Relaxed crystal structures

Ba3GdRu2O9 (P63/mmc), relaxed in r2SCAN:
{"group": "P6_3/mmc", "cell": {"a": 5.931, "c": 14.608}, "sites": [["Ba", "2b", 0, 0, 0.25], ["Ba", "4f", "1/3", "2/3", 0.1007], ["Gd", "2a", 0, 0, 0], ["Ru", "4f", "1/3", "2/3", 0.6626], ["O", "6h", 0.5111, 0.0222, 0.25], ["O", "12k", 0.1764, 0.3528, 0.5904]]}
